Relaxed surfaces of MgCo2 (P63/mmc)

Miller indices refer to the conventional cell with roughly a = 4.8 Å, c = 7.9 Å. A slab's termination, or an adsorbate's site, needn't be the most stable one. Unless it was free, the lattice is the bulk crystal's, which may come from another functional.

A (10-10) slab (24 Co and 12 Mg atoms, net moment 39.8 μB), relaxed in r2SCAN:
36
Lattice="4.8196 0 0 0 7.8685 0 0 0 25.4971" pbc="T T F"
Mg 0 4.343 7.172
Mg 0 7.46 7.172
Co 2.41 5.901 7.314
Co 1.163 1.967 7.943
Co 3.657 1.967 7.943
Co 2.41 0.061 8.503
Co 2.41 3.873 8.503
Co 1.158 5.901 9.249
Co 3.661 5.901 9.249
Mg 0 0.486 9.979
Mg 0 3.449 9.979
Co 2.41 1.967 10.06
Mg 2.41 4.432 11.341
Co 0 5.901 11.319
Mg 2.41 7.371 11.341
Co 1.221 1.967 12.056
Co 3.599 1.967 12.056
Co 0 0 12.749
Co 0 3.934 12.749
Co 1.221 5.901 13.441
Co 3.599 5.901 13.441
Mg 2.41 0.497 14.156
Co 0 1.967 14.178
Mg 2.41 3.437 14.156
Co 2.41 5.901 15.437
Mg 0 4.42 15.518
Mg 0 7.383 15.518
Co 1.158 1.967 16.248
Co 3.661 1.967 16.248
Co 2.41 3.995 16.994
Co 2.41 7.808 16.994
Co 1.163 5.901 17.554
Co 3.657 5.901 17.554
Co 2.41 1.967 18.183
Mg 0 0.408 18.325
Mg 0 3.526 18.325

A (0001) slab (32 Co and 16 Mg atoms, net moment 52.8 μB), relaxed in r2SCAN:
48
Lattice="4.8196 0 0 0 8.3478 0 0 0 30.0569" pbc="T T F"
Co 0 8.32 7.324
Mg 2.41 1.449 7.681
Mg 0 5.519 7.749
Co 0 1.474 9.052
Co 1.205 3.482 9.14
Co 3.614 3.482 9.14
Co 1.258 7.621 9.09
Co 3.561 7.621 9.09
Co 2.41 5.518 9.181
Mg 2.41 1.396 10.594
Mg 0 5.566 10.623
Co 0 8.333 11.048
Co 2.41 4.195 11.179
Mg 0 2.772 11.574
Mg 2.41 6.966 11.581
Co 1.218 0.703 13.052
Co 3.602 0.703 13.052
Co 2.41 2.72 13.066
Co 1.167 4.886 13.079
Co 3.653 4.886 13.079
Co 0 6.965 13.057
Mg 0 2.778 14.538
Mg 2.41 6.958 14.533
Co 2.41 4.181 14.988
Co 0 8.34 15.069
Mg 2.41 1.396 15.519
Mg 0 5.563 15.524
Co 0 1.453 16.991
Co 1.192 3.47 17.005
Co 3.627 3.47 17.005
Co 2.41 5.557 17
Co 1.243 7.635 16.977
Co 3.577 7.635 16.977
Mg 2.41 1.402 18.483
Mg 0 5.555 18.476
Co 0 8.327 18.878
Co 2.41 4.188 19.009
Mg 2.41 6.955 19.434
Mg 0 2.778 19.463
Co 1.204 0.692 20.917
Co 3.615 0.692 20.917
Co 0 7.004 20.876
Co 2.41 2.7 21.004
Co 1.152 4.901 20.967
Co 3.668 4.901 20.967
Mg 2.41 7.003 22.308
Mg 0 2.725 22.376
Co 2.41 4.202 22.733

A (10-12) slab (32 Co and 16 Mg atoms, net moment 52.6 μB), relaxed in r2SCAN:
48
Lattice="4.8196 0 0 0 11.4716 0 0 0 25.528" pbc="T T F"
Mg 0 3.047 7.246
Co 1.235 0.574 7.632
Co 3.585 0.574 7.632
Mg 2.41 9.514 7.81
Co 0 5.782 8.111
Co 2.41 2.383 8.544
Co 0 8.106 8.567
Co 0 10.501 8.839
Mg 2.41 6.727 8.973
Co 1.195 4.252 9.378
Co 3.625 4.252 9.378
Mg 0 1.692 9.823
Mg 2.41 11.464 10.049
Co 1.237 8.931 10.35
Co 3.583 8.931 10.35
Mg 0 6.414 10.728
Co 2.41 2.674 10.899
Co 2.41 5.043 11.32
Co 0 10.752 11.323
Co 2.41 7.43 11.816
Mg 0 3.721 11.92
Co 1.224 1.176 12.29
Co 3.595 1.176 12.29
Mg 2.41 10.112 12.645
Mg 0 8.438 12.883
Co 1.186 5.903 13.238
Co 3.634 5.903 13.238
Mg 2.41 3.358 13.608
Co 0 11.121 13.712
Co 0 2.036 14.208
Co 2.41 7.799 14.205
Co 0 4.405 14.629
Mg 2.41 0.665 14.8
Co 1.173 9.62 15.178
Co 3.647 9.62 15.178
Mg 0 7.086 15.479
Mg 2.41 5.387 15.705
Co 1.215 2.827 16.15
Co 3.604 2.827 16.15
Mg 0 0.352 16.554
Co 2.41 8.05 16.689
Co 0 4.696 16.984
Co 2.41 10.445 16.961
Co 2.41 1.298 17.417
Mg 0 9.037 17.718
Co 1.175 6.506 17.896
Co 3.645 6.506 17.896
Mg 2.41 4.032 18.282

A (11-20) slab (40 Co and 20 Mg atoms, net moment 66.4 μB), relaxed in r2SCAN:
60
Lattice="7.8685 0 0 0 8.3478 0 0 0 26.4094" pbc="T T F"
Co 5.901 0.551 7.304
Co 1.967 7.797 7.304
Mg 4.379 2.696 8.313
Mg 7.424 2.696 8.313
Mg 0.445 5.652 8.313
Mg 3.489 5.652 8.313
Co 0 0 8.401
Co 3.934 0 8.401
Co 1.967 1.439 8.496
Co 5.901 6.909 8.496
Co 1.967 3.495 9.458
Co 5.901 4.853 9.458
Co 5.901 0.72 9.681
Co 1.967 7.627 9.681
Co 5.901 2.802 10.739
Co 0 4.174 10.692
Co 3.934 4.174 10.692
Co 1.967 5.546 10.739
Mg 0.49 1.407 10.81
Mg 3.444 1.407 10.81
Mg 4.424 6.941 10.81
Mg 7.379 6.941 10.81
Co 5.901 0.677 12.001
Co 1.967 3.486 11.972
Co 5.901 4.862 11.972
Co 1.967 7.671 12.001
Co 0 0 13.205
Co 3.934 0 13.205
Co 1.967 1.517 13.205
Mg 4.43 2.8 13.205
Mg 7.372 2.8 13.205
Mg 0.496 5.548 13.205
Mg 3.438 5.548 13.205
Co 5.901 6.831 13.205
Co 5.901 0.677 14.408
Co 1.967 3.486 14.437
Co 5.901 4.862 14.437
Co 1.967 7.671 14.408
Mg 0.49 1.407 15.599
Mg 3.444 1.407 15.599
Mg 4.424 6.941 15.599
Mg 7.379 6.941 15.599
Co 5.901 2.802 15.671
Co 0 4.174 15.717
Co 3.934 4.174 15.717
Co 1.967 5.546 15.671
Co 5.901 0.72 16.729
Co 1.967 7.627 16.729
Co 1.967 3.495 16.951
Co 5.901 4.853 16.951
Co 1.967 1.439 17.914
Co 5.901 6.909 17.914
Co 0 0 18.008
Co 3.934 0 18.008
Mg 4.379 2.696 18.097
Mg 7.424 2.696 18.097
Mg 0.445 5.652 18.097
Mg 3.489 5.652 18.097
Co 5.901 0.551 19.106
Co 1.967 7.797 19.106
